Relaxed surfaces of MnCo5 (P-62m)

Miller indices refer to the conventional cell with roughly a = 4.3 Å, c = 4.0 Å. A slab's termination, or an adsorbate's site, needn't be the most stable one. Unless it was free, the lattice is the bulk crystal's, which may come from another functional.

A (0001) slab (15 Co and 3 Mn atoms, net moment 35.4 μB), relaxed in RPBE with the first 9 atoms held:
18
Lattice="4.3983 0 0 -2.1992 3.809 0 0 0 24.7076" pbc="T T F"
Mn 0 0 5.546
Co 2.199 1.27 6.008
Co 0 2.539 6.008
Co 1.44 0 7.956
Co -0.72 1.247 7.956
Co 1.479 2.562 7.956
Mn 0 0 10.061
Co 2.199 1.27 10.061
Co 0 2.539 10.061
Co 1.489 0 12.147
Co -0.744 1.289 12.147
Co 1.455 2.52 12.147
Mn 0 0 14.234
Co 2.199 1.27 14.23
Co 0 2.539 14.23
Co 1.478 0 16.262
Co -0.739 1.28 16.262
Co 1.46 2.529 16.262

A (0001) slab (15 Co and 3 Mn atoms, net moment 35.4 μB), relaxed in RPBE with the first 9 atoms held:
18
Lattice="4.3983 0 0 -2.1992 3.809 0 0 0 24.7076" pbc="T T F"
Co 1.478 0 5.946
Co -0.739 1.28 5.946
Co 1.46 2.529 5.946
Mn 0 0 7.974
Co 2.199 1.27 7.977
Co 0 2.539 7.977
Co 1.489 0 10.061
Co -0.744 1.289 10.061
Co 1.455 2.52 10.061
Mn 0 0 12.108
Co 2.199 1.27 12.168
Co 0 2.539 12.168
Co 1.432 0 14.242
Co -0.716 1.24 14.242
Co 1.483 2.569 14.242
Co 2.199 1.27 16.189
Co 0 2.539 16.189
Mn 0 0 16.657

A (0001) slab with H added as an adsorbate (45 Co, 1 H and 9 Mn atoms, net moment 104.9 μB), relaxed in RPBE with the first 27 atoms held:
55
Lattice="0 7.6181 0 -6.5975 3.809 0 0 0 24.7076" pbc="T T F"
Co -0.739 1.28 5.946
Co -2.938 2.529 5.946
Co -5.119 3.809 5.946
Co -0.721 3.809 5.946
Co -2.938 5.089 5.946
Co -5.137 6.338 5.946
Co -0.739 6.338 5.946
Co -2.92 7.618 5.946
Co -5.137 8.898 5.946
Mn 0 0 7.974
Co -2.199 1.27 7.977
Co -4.398 2.539 7.977
Co 0 2.539 7.977
Mn -2.199 3.809 7.974
Co -4.398 5.079 7.977
Co 0 5.079 7.977
Co -2.199 6.348 7.977
Mn -4.398 7.618 7.974
Co -0.744 1.289 10.061
Co -2.944 2.52 10.061
Co -5.109 3.809 10.061
Co -0.71 3.809 10.061
Co -2.944 5.098 10.061
Co -5.143 6.329 10.061
Co -0.744 6.329 10.061
Co -2.909 7.618 10.061
Co -5.143 8.908 10.061
Mn -2.194 3.8 12.1
Mn -4.397 7.616 12.096
Mn -6.597 11.426 12.096
Co -4.399 2.54 12.166
Co -4.395 5.078 12.165
Co 0 5.079 12.166
Co -6.592 6.345 12.17
Co -2.2 6.345 12.165
Co -2.199 8.881 12.17
Co -0.721 1.248 14.245
Co -2.921 2.572 14.235
Co -5.174 3.82 14.229
Co -0.767 3.816 14.235
Co -2.915 5.05 14.232
Co -5.12 6.392 14.246
Co -0.721 6.391 14.229
Co -2.975 7.63 14.246
Co -5.117 8.863 14.227
Co -4.408 2.552 16.167
Co -4.384 5.075 16.177
Co -0.006 5.093 16.167
Co -6.584 6.335 16.214
Co -2.203 6.334 16.177
Co -2.194 8.87 16.214
Mn -2.186 3.786 16.63
Mn -4.4 7.621 16.629
Mn -6.594 11.421 16.658
H -1.281 2.218 17.32

A (0001) slab with H added as an adsorbate (45 Co, 1 H and 9 Mn atoms, net moment 105.2 μB), relaxed in RPBE with the first 27 atoms held:
55
Lattice="0 7.6181 0 -6.5975 3.809 0 0 0 24.7076" pbc="T T F"
Mn 0 0 5.546
Mn -2.199 3.809 5.546
Mn -4.398 7.618 5.546
Co -2.199 1.27 6.008
Co -4.398 2.539 6.008
Co 0 2.539 6.008
Co -4.398 5.079 6.008
Co 0 5.079 6.008
Co -2.199 6.348 6.008
Co -0.72 1.247 7.956
Co -2.919 2.562 7.956
Co -5.157 3.809 7.956
Co -0.759 3.809 7.956
Co -2.919 5.056 7.956
Co -5.118 6.371 7.956
Co -0.72 6.371 7.956
Co -2.958 7.618 7.956
Co -5.118 8.865 7.956
Mn 0 0 10.061
Co -2.199 1.27 10.061
Co -4.398 2.539 10.061
Co 0 2.539 10.061
Mn -2.199 3.809 10.061
Co -4.398 5.079 10.061
Co 0 5.079 10.061
Co -2.199 6.348 10.061
Mn -4.398 7.618 10.061
Co -0.745 1.287 12.144
Co -2.945 2.517 12.143
Co -5.111 3.807 12.144
Co -0.714 3.806 12.139
Co -2.944 5.094 12.139
Co -5.141 6.331 12.146
Co -0.745 6.328 12.136
Co -2.913 7.617 12.144
Co -5.142 8.903 12.144
Co -2.197 1.269 14.228
Co -4.4 2.54 14.228
Mn -2.2 3.808 14.218
Co -4.403 5.079 14.223
Co -0.002 5.075 14.211
Co -6.595 6.345 14.223
Co -2.202 6.345 14.211
Mn -4.4 7.615 14.245
Mn -0.001 7.616 14.232
Co -2.942 2.522 16.232
Co -0.726 3.81 16.229
Co -2.935 5.085 16.229
Co -0.747 6.324 16.229
Co -2.92 7.619 16.236
Co -5.137 8.899 16.236
Co -0.743 1.28 16.266
Co -5.118 3.805 16.266
Co -5.13 6.351 16.278
H -5.865 5.078 17.208

A (0001) slab with H added as an adsorbate (45 Co, 1 H and 9 Mn atoms, net moment 105 μB), relaxed in RPBE with the first 27 atoms held:
55
Lattice="0 7.6181 0 -6.5975 3.809 0 0 0 24.7076" pbc="T T F"
Co -0.739 1.28 5.946
Co -2.938 2.529 5.946
Co -5.119 3.809 5.946
Co -0.721 3.809 5.946
Co -2.938 5.089 5.946
Co -5.137 6.338 5.946
Co -0.739 6.338 5.946
Co -2.92 7.618 5.946
Co -5.137 8.898 5.946
Mn 0 0 7.974
Co -2.199 1.27 7.977
Co -4.398 2.539 7.977
Co 0 2.539 7.977
Mn -2.199 3.809 7.974
Co -4.398 5.079 7.977
Co 0 5.079 7.977
Co -2.199 6.348 7.977
Mn -4.398 7.618 7.974
Co -0.744 1.289 10.061
Co -2.944 2.52 10.061
Co -5.109 3.809 10.061
Co -0.71 3.809 10.061
Co -2.944 5.098 10.061
Co -5.143 6.329 10.061
Co -0.744 6.329 10.061
Co -2.909 7.618 10.061
Co -5.143 8.908 10.061
Mn -6.596 3.812 12.1
Mn -2.199 3.809 12.094
Mn -4.395 7.624 12.1
Co -2.195 1.27 12.169
Co -4.4 2.543 12.169
Co -4.398 5.081 12.165
Co 0 5.079 12.166
Co -2.199 6.348 12.166
Co -6.595 6.35 12.165
Co -2.92 2.56 14.233
Co -0.775 3.799 14.227
Co -2.92 5.037 14.227
Co -5.113 6.38 14.231
Co -0.719 6.372 14.227
Co -2.968 7.611 14.237
Co -5.12 8.854 14.237
Co -0.722 1.229 14.251
Co -5.173 3.798 14.251
Co -2.18 1.272 16.214
Co -4.405 2.557 16.214
Co -4.395 5.105 16.177
Co -0.009 5.076 16.169
Co -2.197 6.339 16.169
Co -6.576 6.364 16.177
Mn -6.596 3.812 16.636
Mn -2.207 3.796 16.644
Mn -4.385 7.641 16.651
H -3.122 2.211 17.327

A (0001) slab with S added as an adsorbate (45 Co, 9 Mn and 1 S atoms, net moment 104.8 μB), relaxed in RPBE with the first 27 atoms held:
55
Lattice="0 7.6181 0 -6.5975 3.809 0 0 0 24.7076" pbc="T T F"
Co -0.739 1.28 5.946
Co -2.938 2.529 5.946
Co -5.119 3.809 5.946
Co -0.721 3.809 5.946
Co -2.938 5.089 5.946
Co -5.137 6.338 5.946
Co -0.739 6.338 5.946
Co -2.92 7.618 5.946
Co -5.137 8.898 5.946
Mn 0 0 7.974
Co -2.199 1.27 7.977
Co -4.398 2.539 7.977
Co 0 2.539 7.977
Mn -2.199 3.809 7.974
Co -4.398 5.079 7.977
Co 0 5.079 7.977
Co -2.199 6.348 7.977
Mn -4.398 7.618 7.974
Co -0.744 1.289 10.061
Co -2.944 2.52 10.061
Co -5.109 3.809 10.061
Co -0.71 3.809 10.061
Co -2.944 5.098 10.061
Co -5.143 6.329 10.061
Co -0.744 6.329 10.061
Co -2.909 7.618 10.061
Co -5.143 8.908 10.061
Mn -0.006 0.01 12.101
Mn -2.193 3.799 12.103
Mn -4.401 7.623 12.081
Co -4.4 2.544 12.165
Co -4.392 5.076 12.165
Co -0.003 5.083 12.165
Co -6.589 6.349 12.177
Co -2.2 6.342 12.165
Co -2.204 8.881 12.177
Co -2.916 2.564 14.237
Co -5.183 3.822 14.232
Co -0.762 3.807 14.237
Co -2.902 5.026 14.249
Co -5.101 6.381 14.233
Co -0.718 6.399 14.232
Co -2.975 7.608 14.233
Co -5.116 8.861 14.213
Co -0.725 1.256 14.27
Co -4.443 2.575 16.152
Co -4.35 5.057 16.175
Co -0.008 5.135 16.152
Co -2.204 6.295 16.175
Co -6.501 6.383 16.214
Co -2.278 8.821 16.214
Mn -4.403 7.626 16.62
Mn -2.154 3.731 16.702
Mn -0.034 0.058 16.757
S -1.103 1.91 17.962

A (0001) slab with S added as an adsorbate (45 Co, 9 Mn and 1 S atoms, net moment 105.5 μB), relaxed in RPBE with the first 27 atoms held:
55
Lattice="0 7.6181 0 -6.5975 3.809 0 0 0 24.7076" pbc="T T F"
Mn 0 0 5.546
Mn -2.199 3.809 5.546
Mn -4.398 7.618 5.546
Co -2.199 1.27 6.008
Co -4.398 2.539 6.008
Co 0 2.539 6.008
Co -4.398 5.079 6.008
Co 0 5.079 6.008
Co -2.199 6.348 6.008
Co -0.72 1.247 7.956
Co -2.919 2.562 7.956
Co -5.157 3.809 7.956
Co -0.759 3.809 7.956
Co -2.919 5.056 7.956
Co -5.118 6.371 7.956
Co -0.72 6.371 7.956
Co -2.958 7.618 7.956
Co -5.118 8.865 7.956
Mn 0 0 10.061
Co -2.199 1.27 10.061
Co -4.398 2.539 10.061
Co 0 2.539 10.061
Mn -2.199 3.809 10.061
Co -4.398 5.079 10.061
Co 0 5.079 10.061
Co -2.199 6.348 10.061
Mn -4.398 7.618 10.061
Co -2.946 2.515 12.124
Co -0.693 3.803 12.125
Co -2.958 5.11 12.125
Co -5.14 6.333 12.145
Co -2.914 7.619 12.139
Co -5.139 8.904 12.139
Co -0.733 1.275 12.171
Co -5.127 3.812 12.171
Co -0.734 6.346 12.163
Co -2.199 1.274 14.209
Co -4.395 2.542 14.209
Mn -2.191 3.823 14.153
Co -0.001 5.079 14.196
Co -2.198 6.348 14.196
Mn -4.404 7.608 14.227
Co -4.419 5.069 14.256
Co -6.596 6.325 14.256
Mn -0.006 7.608 14.356
Co -2.936 2.533 16.192
Co -0.729 3.807 16.185
Co -2.936 5.081 16.185
Co -2.912 7.623 16.214
Co -5.137 8.908 16.214
Co -0.767 6.289 16.271
Co -0.798 1.287 16.362
Co -5.084 3.762 16.362
Co -5.112 6.382 16.361
S -5.89 5.034 17.935

A (0001) slab (45 Co and 9 Mn atoms, net moment 105.1 μB), relaxed in RPBE with the first 27 atoms held:
54
Lattice="0 7.6181 0 -6.5975 3.809 0 0 0 24.7076" pbc="T T F"
Co -0.739 1.28 5.946
Co -2.938 2.529 5.946
Co -5.119 3.809 5.946
Co -0.721 3.809 5.946
Co -2.938 5.089 5.946
Co -5.137 6.338 5.946
Co -0.739 6.338 5.946
Co -2.92 7.618 5.946
Co -5.137 8.898 5.946
Mn 0 0 7.974
Co -2.199 1.27 7.977
Co -4.398 2.539 7.977
Co 0 2.539 7.977
Mn -2.199 3.809 7.974
Co -4.398 5.079 7.977
Co 0 5.079 7.977
Co -2.199 6.348 7.977
Mn -4.398 7.618 7.974
Co -0.744 1.289 10.061
Co -2.944 2.52 10.061
Co -5.109 3.809 10.061
Co -0.71 3.809 10.061
Co -2.944 5.098 10.061
Co -5.143 6.329 10.061
Co -0.744 6.329 10.061
Co -2.909 7.618 10.061
Co -5.143 8.908 10.061
Mn 0 -0.001 12.099
Mn -2.197 3.806 12.098
Mn -4.398 7.617 12.098
Co -4.397 5.077 12.165
Co -6.596 6.347 12.166
Co -2.198 6.346 12.165
Co -6.597 8.887 12.166
Co -2.199 8.886 12.166
Co -4.398 10.156 12.166
Co -0.714 1.238 14.234
Co -2.913 2.567 14.234
Co -5.166 3.807 14.234
Co -0.766 3.806 14.234
Co -2.912 5.044 14.233
Co -5.111 6.376 14.233
Co -0.714 6.377 14.234
Co -2.966 7.614 14.233
Co -5.112 8.855 14.233
Co -4.394 5.074 16.178
Co -6.593 6.345 16.178
Co -2.197 6.343 16.178
Co -6.596 8.886 16.177
Co -2.198 8.882 16.178
Co -4.398 10.155 16.177
Mn -2.196 3.803 16.647
Mn -4.397 7.615 16.645
Mn -6.596 11.425 16.649
